Relaxed structures: amorphous P12Ga8Se80

A learned potential made each cell by melting and quenching, and DFT then relaxed it at 0 K.

A cell of the glass, with its volume free (8 Ga, 12 P and 80 Se atoms), relaxed in r2SCAN+rVV10:
100
Lattice="14.3954 0 0 0 14.3954 0 0 0 14.3954" pbc="T T T"
Se 7.317 2.756 0.333
Se 11.299 3.417 0.335
P 2.843 11.857 0.546
P 9.781 9.636 0.844
Se 3.272 4.538 0.864
Se 2.193 7.75 0.878
Se 8.899 6.211 1.052
Se 13.931 11.807 1.066
Se 3.639 2.228 1.248
Ga 6.239 12.969 1.383
Se 11.932 9.118 1.454
Se 6.806 10.627 1.607
Se 9.8 0.031 1.844
Se 12.929 0.695 1.766
Se 6.653 6.647 1.858
P 0.261 6.712 1.857
Se 3.901 13.202 1.997
P 8.123 3.138 2.354
P 8.881 10.967 2.413
Se 14.243 2.432 2.487
Se 13.469 13.104 2.993
P 8.484 1.085 3.185
Se 1.023 5.175 3.187
Se 11.58 7.801 3.39
Se 6.658 14.27 3.503
Se 6.174 3.352 3.693
P 6.461 5.573 3.785
Se 4.363 10.351 3.988
Se 1.98 1.204 4.144
Se 8.548 9.544 4.149
Se 12.911 3.323 4.384
Se 4.528 6.397 4.646
Se 1.006 8.19 4.66
Se 8.328 6.146 4.926
Se 10.799 9.421 4.876
Se 0.663 10.496 4.929
Se 11.784 1.425 5.128
Se 9.4 1.781 5.147
Se 5.216 8.555 5.313
Se 0.415 0.083 5.48
Se 2.833 11.257 5.493
Se 3.82 0.498 5.596
Se 9.861 12.297 6.164
Se 1.816 7.449 6.757
Se 3.46 3.906 7.036
Se 7.712 5.591 7.102
P 3.055 1.858 7.218
Se 11.935 12.754 7.189
Se 6.66 14.159 7.21
Se 0.805 1.34 7.482
Se 0.333 5.841 7.593
Se 11.352 6.474 7.763
Se 12.719 10.614 7.784
Se 6.342 11.955 7.824
Se 8.375 9.019 7.912
Se 8.994 3.821 7.996
Ga 8.782 11.383 8.086
P 13.268 7.072 8.828
Se 4.673 8.299 8.875
Se 7.9 0.579 9.116
Se 7.172 2.749 9.111
Se 3.849 1.37 9.284
Ga 9.921 7.611 9.27
Se 3.111 13.491 9.458
Se 1.363 10.438 9.644
Ga 6.811 8.616 9.807
Ga 11.854 10.859 9.961
Se 14.186 13.592 10.045
Se 7.891 6.43 10.146
Ga 3.645 9.983 10.088
Se 9.791 12.255 10.101
Se 12.93 1.146 10.227
Se 4.952 12.25 10.229
Se 13.447 5.532 10.584
Se 10.43 3.413 11.073
Se 10.949 8.855 11.077
Se 11.289 5.544 11.507
Se 2.389 6.988 11.621
Se 13.187 12.061 11.6
Se 4.338 4.075 11.743
Se 6.939 9.975 11.741
Ga 9.228 10.522 11.758
P 1.198 10.713 11.927
Se 4.968 1.849 12.309
Se 13.483 2.05 12.35
Se 7.936 5.76 12.392
Se 3.398 9.516 12.501
Se 10.2 0.484 12.574
Se 14.173 9.12 12.798
P 11.318 2.39 12.9
Se 4.248 11.789 13.127
P 1.145 7.358 13.327
Se 3.074 1.261 13.572
Se 6.871 13.584 13.58
Se 5.001 5.144 13.729
Se 8.639 7.801 13.79
Se 10.263 11.309 13.803
Se 14.126 5.809 14.065
Ga 8.509 0.725 14.282
Se 1.091 13.183 14.355

A cell of the glass, with its volume free (8 Ga, 12 P and 80 Se atoms), relaxed in r2SCAN+rVV10:
100
Lattice="14.4994 0 0 0 14.4994 0 0 0 14.4994" pbc="T T T"
Se 9.34 9.84 0.011
P 13.878 3.995 0.179
Se 0.333 1.103 0.51
Se 7.874 13.729 0.466
Se 10.15 13.305 0.695
Se 1.467 13.57 0.797
Se 4.859 5.109 1.026
Se 11.144 0.914 1.141
Se 12.846 8.541 1.122
Se 7.245 5.093 1.177
Se 3.373 8.18 1.45
Se 12.358 4.557 1.722
P 10.879 7.913 2.08
Se 1.811 3.987 2.234
Se 9.856 9.965 2.296
Se 1.69 9.522 2.372
P 1.095 12.847 2.945
Se 2.892 11.455 3.095
Se 13.752 11.887 3.214
Ga 14.094 3.958 3.282
Se 5.744 1.836 3.487
Se 6.553 8.822 3.466
Se 13.316 1.713 3.861
Se 6.648 13.084 3.89
Se 9.613 3.499 3.965
Se 3.737 6.723 4.008
P 2.369 5.083 4.119
Se 11.684 7.693 4.223
Se 2.035 14.436 4.293
Se 8.039 7.254 4.43
Se 10.381 14.061 4.454
Ga 11.084 1.859 4.94
Se 0.345 5.533 4.948
Se 5.556 3.701 4.961
P 5.988 0.33 5.144
Se 9.793 8.586 5.337
Se 5.52 9.847 5.285
Ga 0.193 0.816 5.641
Se 3.315 3.582 5.615
Se 9.954 5.042 5.665
Se 7.16 11.562 5.652
Se 14.065 9.408 5.83
P 9.01 13.691 6.154
Se 13.367 13.409 6.323
Se 7.745 1.026 6.51
Se 4.423 14.478 6.514
Se 1.48 10.465 6.673
Se 5.789 6.53 6.762
Se 11.255 2.319 7.247
Se 0.669 2.45 7.295
Se 8.617 4.303 7.535
Se 12.936 8.272 7.557
Ga 11.883 0.126 7.8
Ga 0.31 12.158 7.84
Se 13.889 6.113 7.966
Se 7.716 6.367 8.099
Se 9.937 13.228 8.119
Se 7.891 9.564 8.397
Se 4.084 6.509 8.479
Se 4.263 2.893 8.72
Se 2.002 13.583 8.899
Ga 0.728 1.094 9.205
Se 10.012 9.159 9.301
Se 13.102 11.237 9.293
Se 5.107 11.095 9.53
P 7.341 11.513 9.59
Se 4.816 4.908 9.936
Se 12.916 0.511 9.988
Se 5.023 1.35 10.221
Se 14.048 6.026 10.276
Se 2.287 10.3 10.329
Se 9.43 3.866 10.725
Se 10.771 5.762 10.815
Se 1.637 7.035 10.794
P 12.742 12.818 10.801
Ga 1.781 12.503 11.088
Se 1.488 2.29 11.201
Se 9.658 7.855 11.221
P 0.691 9.052 11.315
Se 10.788 12.683 11.553
Ga 5.418 10.188 11.739
Se 7.727 10.853 11.727
P 3.334 1.257 11.784
Se 4.406 7.963 12.362
Se 14.283 12.736 12.398
Se 3.471 13.637 12.471
Se 7.436 0.027 12.8
Se 12.736 2.878 13.046
Se 9.423 3.111 13.01
Se 7.238 2.335 13.243
Se 4.166 4.472 13.408
Se 14.449 5.915 13.638
Se 12.552 7.289 13.639
Se 1.094 9.406 13.551
Se 3.84 2.101 13.799
Se 4.437 11.095 13.822
Se 7.928 6.388 13.871
P 3.316 9.179 13.857
P 12.751 0.781 13.993
Se 7.334 8.615 14.414

A cell of the glass, with its volume free (8 Ga, 12 P and 80 Se atoms), relaxed in r2SCAN+rVV10:
100
Lattice="14.269 0 0 0 14.269 0 0 0 14.269" pbc="T T T"
Se 5.545 4.233 0.199
Se 7.919 4.265 0.219
P 7.255 7.817 0.209
P 6.706 0.246 0.503
Se 2.488 10.651 0.584
Se 5.153 8.09 0.749
Se 12.083 5.19 0.8
Se 8.301 9.637 0.916
Se 10.927 3.034 1.072
Se 0.151 14.241 1.058
Se 8.356 6.279 1.42
P 13.99 2.21 1.48
Se 2.615 6.708 1.542
Ga 4.272 11.899 1.606
Se 8.554 13.785 1.575
Se 12.202 13.699 1.659
Se 1.701 3.148 2.132
Se 0.881 10.775 2.3
Se 3.447 14.078 2.303
Se 5.135 3.952 2.498
Se 5.611 0.583 2.628
Se 9.543 3.58 2.803
Se 11.867 8.805 3.005
Se 0.693 7.076 3.119
P 4.31 5.95 3.169
Se 10.636 10.861 3.237
Se 5.694 11.049 3.293
Ga 7.118 12.903 3.349
Se 5.663 7.676 3.5
Se 1.554 9.129 3.831
Se 12.09 12.59 3.778
Se 1.542 1.774 4.1
Se 10.593 7.24 4.146
Se 12.896 4.279 4.23
Se 10.84 3.053 4.78
Se 3.197 5.403 5.048
Se 8.113 1.777 5.139
P 14.164 2.799 5.327
Se 8.536 12.87 5.319
Se 4.249 3.361 5.654
Se 6.436 7.149 5.86
Se 5.276 0.009 5.979
Se 12.939 1.03 5.965
Se 7.375 9.273 5.987
Se 7.933 3.946 6.14
Se 11.469 6.789 6.326
P 7.468 0.112 6.622
Se 0.738 0.08 6.772
Se 11.841 10.391 6.776
Se 0.76 8.223 6.876
Se 0.624 3.959 7.072
Se 4.022 10.333 7.138
Se 5.875 3.885 7.252
Se 14.094 10.296 7.478
P 9.766 7.549 7.588
Ga 4.765 12.615 7.621
P 6.11 9.918 7.763
Ga 1.143 1.902 8.302
Se 10.483 9.586 8.492
Se 6.9 11.815 8.549
Se 3.548 1.6 8.784
Se 0.595 6.947 8.828
Se 3.003 13.567 9.008
Se 9.652 5.997 9.183
Se 6.367 8.256 9.209
Se 9.892 14.252 9.174
Se 8.955 2.141 9.407
Se 11.712 4.766 9.58
P 13.453 13.842 9.958
Se 13.957 1.787 10.164
Se 3.839 5.989 10.27
Se 2.282 7.722 10.304
Se 6.392 14.219 10.535
Se 13.128 9.633 10.718
Se 11.364 13.747 10.927
Se 3.898 11.59 10.984
Ga 4.014 2.423 11.13
Se 6.206 3.536 11.142
P 7.544 1.724 11.176
Se 0.811 10.891 11.217
Se 2.476 4.295 11.259
Ga 6.745 9.413 11.381
Se 8.503 11.014 11.474
Se 11.064 3.701 11.561
Se 0.075 13.014 11.909
Se 13.854 6.132 12.044
Ga 4.701 13.495 12.206
Se 7.442 7.219 12.364
Se 10.607 7.792 12.399
Se 4.581 9.774 12.37
P 12.405 9.001 12.743
Se 3.388 1.05 12.916
Se 8.798 1.504 12.89
P 12.689 4.459 13.06
Ga 9.652 9.907 13.198
Se 13.831 2.514 13.423
Se 14.018 7.696 13.771
Se 11.876 10.73 13.983
Se 5.907 12.449 14.049
Se 2.401 5.158 14.124

A cell of the glass, with its volume free (8 Ga, 12 P and 80 Se atoms), relaxed in r2SCAN+rVV10:
100
Lattice="14.2861 0 0 0 14.2861 0 0 0 14.2861" pbc="T T T"
Se 8.112 6.201 0.089
Se 12.879 6.436 0.16
Se 5.494 13.215 0.219
Se 4.91 9.047 0.467
P 12.167 1.008 0.614
Se 6.913 2.73 0.605
Se 8.055 10.648 0.609
Ga 7.91 13 0.742
Se 9.648 7.749 0.999
Se 10.701 2.581 1.118
Se 13.955 2.36 1.274
Se 1.777 1.386 1.603
P 3.302 7.954 1.559
P 11.121 6.162 1.678
Se 0.717 9.073 1.719
Se 14.027 12.746 1.728
Se 4.024 5.721 1.831
Se 13.145 10.523 2.006
Se 11.838 13.653 2.092
Se 2.607 12.035 2.362
Se 0.699 5.043 2.497
Ga 4.733 13.139 2.542
Ga 6.82 1.649 2.811
Se 8.542 14.227 2.837
Ga 7.75 10.323 2.93
Se 6.744 8.038 3.181
Se 4.577 1.056 3.332
Se 12.094 7.357 3.372
Se 3.7 8.821 3.643
Se 2.775 5.188 3.696
Se 9.931 10.761 3.794
Se 1.343 8.779 4.008
Se 13.296 5.436 4.066
Se 6.008 11.642 4.087
Se 7.448 3.317 4.446
Se 2.082 12.29 4.651
Ga 7.713 13.181 4.912
Se 0.73 14.188 5.031
P 7.208 7.308 5.209
Se 12.805 13.293 5.319
Se 9.035 5.915 5.441
Se 5.427 6.096 5.86
Se 9.494 11.86 5.862
Se 13.318 2.561 6.144
Se 2.942 2.656 6.263
Se 0.938 3.943 6.344
P 7.692 2.231 6.434
Se 12.475 10.027 6.424
Se 6.552 0.31 6.501
Se 10.488 7.418 6.521
Se 7.567 9.132 6.524
Se 9.893 1.572 6.604
Se 3.501 9.058 6.864
P 13.586 11.936 6.945
Se 14.177 8.58 7.154
P 4.758 7.353 7.702
Se 4.727 10.949 7.709
Se 2.95 12.458 7.886
Se 2.945 5.974 7.956
Se 7.223 3.475 8.058
Se 8.935 8.096 8.132
Se 12.584 1.995 8.332
P 10.402 2.886 8.399
Se 3.452 2.337 8.48
Se 9.054 12.921 8.876
Se 12.728 12.669 9.006
P 4.011 4.455 9.324
Se 13.872 9.372 9.429
Se 7.295 11.49 9.383
Se 10.855 11.498 9.648
Se 0.457 3.838 9.879
Se 2.104 12.12 10.035
Se 9.811 1.539 10.171
P 5.169 13.898 10.498
Se 0.093 7.529 10.772
Se 3.61 8.79 10.931
Se 2.55 4.441 11.022
Se 3.05 13.877 11.332
Se 6.311 12.125 11.436
Se 5.813 1.495 11.559
Se 7.194 8.362 11.589
Se 9.692 3.27 11.789
Se 13.719 3.267 11.844
Se 6.842 4.75 11.791
Se 10.87 8.104 11.758
P 1.772 8.291 12.027
P 8.289 6.477 12.098
Se 13.36 10.848 12.102
Se 0.024 0.961 12.167
Se 11.664 5.874 12.588
Ga 5.094 7.847 12.62
Se 12.169 0.228 12.743
Se 4.809 5.461 12.808
Se 1.154 10.316 12.998
Se 9.136 13.929 13.226
Se 11.651 9.636 13.26
Se 1.884 6.756 13.51
Ga 8.987 1.939 13.723
Ga 5.161 1.263 13.89
Se 2.929 2.161 13.917

A cell of the glass, with its volume free (8 Ga, 12 P and 80 Se atoms), relaxed in r2SCAN+rVV10:
100
Lattice="14.3056 0 0 0 14.3056 0 0 0 14.3056" pbc="T T T"
P 2.937 13.838 0.124
Se 9.919 10.286 0.446
Se 6.667 0.314 0.576
Se 13.118 8.039 0.615
Se 5.86 8.828 0.612
Se 5.684 6.469 0.783
Se 4.271 2.55 0.878
P 12.373 2.829 0.875
Se 13.624 11.887 1.087
Se 7.901 3.715 1.229
Se 13.711 4.644 1.243
Ga 12.09 13.68 1.249
Ga 12.149 10.098 1.338
Se 6.707 12.403 1.261
P 2.907 4.071 1.611
Se 13.637 1.178 1.707
Se 0.872 8.165 1.695
Ga 8.908 11.819 2.06
Se 3.845 6.064 2.254
Se 2.461 13.534 2.299
Se 10.713 5.616 2.531
P 8.667 4.648 2.959
Se 10.413 13.434 3.098
Ga 3.348 1.273 3.182
Se 2.01 3.335 3.481
Se 8.033 10.141 3.547
Se 5.683 1.55 3.67
Se 0.661 7.083 3.804
Se 12.196 9.774 3.817
Se 7.621 6.417 3.947
Se 12.035 4.96 4.31
Se 6.333 11.43 4.575
Se 8.842 3.167 4.674
Se 2.111 10.455 4.689
Ga 11.497 11.915 4.68
Se 10.501 8.321 4.846
Se 5.922 5.061 4.866
P 1.283 8.567 5.435
Se 13.62 12.999 5.369
Se 2.279 0.466 5.471
Se 5.915 0.526 5.781
Se 11.719 1.566 5.936
Se 11.648 6.726 5.966
P 7.339 3.896 6.209
Se 2.926 7.259 6.297
Ga 0.617 11.294 6.45
P 3.943 1.149 6.648
Se 14.209 4.211 6.572
Se 6.345 10.241 6.593
Se 10.257 12.067 6.682
Se 3.727 3.36 6.992
Se 14.067 9.068 6.956
Ga 11.937 13.702 7.096
P 12.999 2.658 7.387
P 8.397 5.481 7.425
Se 6.558 6.749 7.673
P 9.604 2.717 7.937
P 3.579 12.429 7.894
Se 3.677 8.692 8.021
Se 9.161 9.261 8.202
Se 6.774 11.797 8.333
Se 0.097 1.23 8.43
Se 1.453 12.13 8.541
Se 5.5 3.371 8.581
Se 4.063 0.248 8.687
Se 9.009 0.652 8.654
Se 11.506 3.427 8.941
Se 11.213 8.761 9.203
Se 8.416 4.148 9.345
Se 12.757 14.117 9.3
Se 14.135 6.38 9.376
Se 7.427 8.185 9.409
Se 4.801 11.474 9.599
Se 11.997 10.952 9.75
Se 3.324 7.299 9.958
Se 3.956 3.86 10.461
Se 14.271 4.241 10.497
Se 9.561 0.725 10.943
Se 14.071 7.939 11.036
Se 6.561 6.036 11.446
Se 2.187 14.088 11.444
Se 11.136 5.795 11.478
Se 8.48 11.953 11.513
Se 2.135 8.287 11.63
Se 2.085 11.716 11.678
Se 7.637 1.856 11.803
Se 7.857 9.729 11.9
Se 12.519 11.165 12.024
Se 5.242 4.145 12.332
P 13.029 4.79 12.326
Se 6.085 0.316 12.572
Se 5.619 9.704 12.73
Se 12.418 2.645 12.809
Ga 10.435 11.969 12.956
Se 8.111 6.524 13.101
Se 9.74 4.816 13.188
Se 1.047 0.355 13.426
Se 2.813 11.57 13.931
Se 10.483 14.181 13.869
Se 1.36 4.415 14.271

A cell of the glass, with its volume free (8 Ga, 12 P and 80 Se atoms), relaxed in r2SCAN+rVV10:
100
Lattice="14.2891 0 0 0 14.2891 0 0 0 14.2891" pbc="T T T"
Ga 2.65 2.73 0.063
Se 7.514 4.271 0.1
Se 10.395 5.966 0.102
Se 11.181 1.473 0.19
Ga 7.839 10.074 0.174
P 6.488 2.418 0.566
Se 0.608 3.843 0.604
Se 9.94 11.128 0.648
Se 4.461 6.781 0.721
Se 11.774 7.775 0.656
Se 0.763 7.222 1.188
Se 7.878 1.072 1.682
Ga 5.847 5.206 1.715
Se 4.688 2.92 1.849
Se 3.892 10.034 1.905
Se 0.757 11.83 1.934
P 3.019 12.117 1.945
Se 7.037 9.057 2.24
P 8.315 7.204 2.301
Se 6.396 13.545 2.304
Ga 2.786 6.811 2.383
Se 11.525 3.586 3.236
Se 7.065 5.831 3.642
Se 2.538 8.976 3.598
Se 13.642 2.611 3.696
Se 9.925 7.729 3.881
Se 2.932 4.985 4.034
Se 3.476 0.526 4.103
Se 3.541 12.461 4.134
Se 7.61 12.738 4.13
Se 13.609 6.597 4.307
P 9.28 9.866 4.342
Se 12.198 11.486 4.296
Ga 0.511 4.565 4.444
Se 1.502 1.014 5.316
Se 12.679 13.397 5.463
Ga 11.285 3.921 5.58
Se 10.653 0.417 5.653
Se 7.297 1.454 5.751
Se 3.655 8.686 5.759
Se 7.465 9.454 5.759
Se 11.008 10.102 5.835
P 6.568 13.593 6.006
Ga 3.371 6.321 6.083
Se 8.993 4.358 6.31
Se 12.545 5.886 6.334
Se 8.509 7.391 6.634
Se 5.52 5.333 6.769
Se 11.877 1.954 6.939
Se 0.583 4.068 7.007
Se 1.455 12.454 7.082
Se 2.206 2.146 7.251
Se 13.852 9.242 7.268
Se 8.238 12.706 7.319
Se 1.84 5.855 7.882
Se 3.418 13.059 7.942
Se 6.695 1.958 7.963
Se 6.993 10.867 8.086
Se 1.194 10.465 8.406
P 5.633 6.668 8.489
Se 4.197 8.299 8.495
P 9.023 4.134 8.552
Se 7.778 7.421 8.828
Se 8.815 1.878 8.971
Se 11.209 4.525 9.141
Se 12.589 8.414 9.104
Se 13.948 14.048 9.053
Se 10.698 9.685 9.506
Se 13.238 1.771 10.088
Se 10.542 13.265 10.098
Se 4.13 1.141 10.287
Se 6.519 12.132 10.369
Se 5.072 5.777 10.477
Se 6.552 3.893 10.702
Se 1.035 13.175 10.702
Se 0.865 2.861 10.796
Se 10.892 6.102 10.85
Se 11.698 11.399 10.876
Se 1.957 7.653 11.229
Se 3.324 10.85 11.381
Ga 2.02 0.898 11.594
P 4.938 2.634 11.661
Se 5.993 8.649 11.815
P 5.55 10.829 11.845
Se 9.123 13.922 11.866
Se 0.067 6.507 12.132
Se 10.061 1.719 12.4
Se 8.262 8.751 12.496
Se 3.56 4.134 12.603
Se 11.627 4.82 12.741
P 2.422 9.279 12.845
Se 0.255 10.073 12.943
Se 6.038 1.186 13.029
Se 11.103 9.603 13.591
Se 12.898 12.844 13.701
Se 6.027 11.689 13.845
Se 2.492 0.446 13.896
P 1.357 5.737 13.884
P 0.726 12.08 13.931
Se 13.385 0.911 14.029
